Relaxed surfaces of SrBa4O4 (I4/m)

Miller indices refer to the conventional cell with roughly a = 8.7 Å, c = 5.6 Å. A slab's termination, or an adsorbate's site, needn't be the most stable one. Unless it was free, the lattice is the bulk crystal's, which may come from another functional.

A (001) slab (16 Ba, 16 O and 4 Sr atoms, net moment 0.1 μB), relaxed in r2SCAN:
36
Lattice="8.7869 0 0 0 8.7869 0 0 0 24.1212" pbc="T T F"
Ba 3.235 1.608 7.726
Ba 7.179 3.235 7.726
Ba 1.608 5.552 7.726
Ba 5.552 7.179 7.726
Sr 0 0 7.917
O 6.376 0.81 8.145
O 0.81 2.411 8.145
O 7.977 6.376 8.145
O 2.411 7.977 8.145
O 3.528 1.896 10.366
O 6.891 3.528 10.366
Sr 4.393 4.393 10.442
O 1.896 5.259 10.366
O 5.259 6.891 10.366
Ba 6.011 1.053 10.622
Ba 1.053 2.776 10.622
Ba 7.734 6.011 10.622
Ba 2.776 7.734 10.622
Ba 3.341 1.617 13.499
Ba 7.17 3.341 13.499
Ba 1.617 5.446 13.499
Ba 5.446 7.17 13.499
Sr 0 0 13.679
O 6.29 0.866 13.755
O 0.866 2.497 13.755
O 7.921 6.29 13.755
O 2.497 7.921 13.755
O 3.584 1.983 15.976
O 6.804 3.584 15.976
O 1.983 5.203 15.976
O 5.203 6.804 15.976
Sr 4.393 4.393 16.204
Ba 6.001 1.159 16.395
Ba 1.159 2.785 16.395
Ba 7.628 6.001 16.395
Ba 2.785 7.628 16.395

A (101) slab (12 Ba, 12 O and 3 Sr atoms, net moment 2 μB), relaxed in r2SCAN:
27
Lattice="6.8043 0 0 1.1307 6.7097 0 0 0 28.7945" pbc="T T F"
Ba 7.548 4.561 7.435
Ba 4.05 1.636 8.48
O 6.188 6.157 8.728
O 2.151 4.643 9.476
Sr 0.274 0.287 9.799
Ba 4.526 5.009 10.322
O 5.651 2.41 10.352
O 2.282 0.841 11.193
Ba 1.17 3.234 11.397
Ba 4.52 1.744 12.568
O 3.52 4.092 13.119
Ba 2.521 6.471 13.502
O 6.763 2.536 13.924
Sr 5.674 4.797 14.397
O 3.454 0.35 14.871
Ba 2.022 3.124 15.292
O 1.023 5.502 15.675
Ba 5.696 1.141 16.227
Ba 3.373 6.361 17.397
O 1.131 2.044 17.601
O 4.565 0.475 18.443
Ba 6.821 4.586 18.472
Sr 3.139 2.598 18.995
O 2.392 4.952 19.319
O 5.159 3.438 20.067
Ba 6.166 1.25 20.315
Ba 3.799 5.034 21.36

A (112) slab (20 Ba, 20 O and 5 Sr atoms, net moment 4 μB), relaxed in r2SCAN:
45
Lattice="6.8043 0 0 0 12.4266 0 0 0 28.8279" pbc="T T F"
Ba 4.724 0.907 7.352
Ba 6.615 9.316 8.067
O 5.325 11.313 8.611
O 5.999 1.994 9.13
Sr 0.579 0.008 9.413
Ba 1.075 3.521 9.638
O 1.282 10.025 9.98
Ba 2.66 7.371 10.404
Ba 3.618 11.016 10.542
O 2.299 1.324 10.554
Ba 4.513 2.708 11.103
O 3.545 5.153 11.303
Sr 5.733 6.228 11.718
O 4.512 8.637 11.666
O 0.021 3.962 12.065
Ba 0.086 9.681 12.268
O 1.082 7.349 12.708
Ba 1.414 1.162 12.957
Ba 2.07 4.955 13.311
O 2.444 11.229 13.517
O 3.439 2.32 14.019
Ba 3.49 8.931 14.019
Sr 4.543 0 14.414
Ba 5.596 3.496 14.809
O 5.647 10.107 14.809
O 6.641 1.198 15.311
Ba 0.212 7.472 15.517
Ba 0.867 11.265 15.871
O 1.199 5.078 16.12
Ba 2.196 2.746 16.56
O 2.26 8.464 16.763
Sr 3.353 6.198 17.11
O 4.574 3.789 17.162
O 5.541 7.273 17.525
Ba 4.572 9.718 17.725
Ba 5.468 1.411 18.286
O 6.787 11.103 18.274
Ba 6.426 5.056 18.424
O 1 2.401 18.848
Ba 1.207 8.905 19.19
Sr 1.702 12.419 19.415
O 3.086 10.433 19.698
O 3.76 1.114 20.217
Ba 2.471 3.111 20.761
Ba 4.361 11.52 21.475

A (100) slab (24 Ba, 24 O and 6 Sr atoms, net moment 3.5 μB), relaxed in r2SCAN:
54
Lattice="8.7869 0 0 0 11.095 0 0 0 28.9803" pbc="T T F"
Sr 8.357 11.065 7.969
Ba 5.808 3.059 8.823
Ba 5.89 8.131 8.855
O 6.154 10.881 8.935
O 5.565 5.525 9.228
Ba 3.071 5.71 9.27
Ba 3.528 11.088 9.269
O 3.568 2.592 9.91
O 3.544 8.239 9.952
O 0.667 11.073 10.171
Ba 1.092 2.755 10.456
Ba 1.047 8.408 10.581
O 1.012 5.544 10.842
Ba 7.172 5.551 11.172
Ba 7.036 0.029 11.286
O 6.77 2.82 11.359
O 6.832 8.271 11.378
Sr 4.353 2.739 12.24
Sr 4.385 8.338 12.272
O 1.739 2.728 13.022
O 1.826 8.345 13.153
Ba 1.654 0.034 13.341
Ba 1.643 5.517 13.286
Ba 7.756 2.812 13.817
Ba 7.758 8.291 13.875
O 7.92 0.005 14.182
O 7.942 5.539 14.237
O 5.239 2.782 14.743
O 5.26 8.316 14.799
Ba 5.422 0.031 15.105
Ba 5.425 5.509 15.164
Ba 2.74 8.287 15.639
Ba 2.751 2.805 15.694
O 2.567 11.071 15.828
O 2.655 5.593 15.958
Sr 0.041 5.582 16.74
Sr 0.008 11.078 16.709
O 6.348 0.05 17.603
O 6.41 5.502 17.622
Ba 6.144 8.292 17.694
Ba 6.009 2.77 17.808
O 3.381 2.777 18.138
Ba 3.347 11.008 18.399
Ba 3.301 5.566 18.524
O 3.726 8.343 18.81
O 0.85 0.082 19.029
O 0.825 5.729 19.07
Ba 1.323 2.611 19.71
Ba 0.866 8.329 19.712
O 7.615 2.796 19.752
O 7.026 8.535 20.045
Ba 7.291 0.19 20.126
Ba 7.372 5.263 20.158
Sr 4.824 8.351 21.012
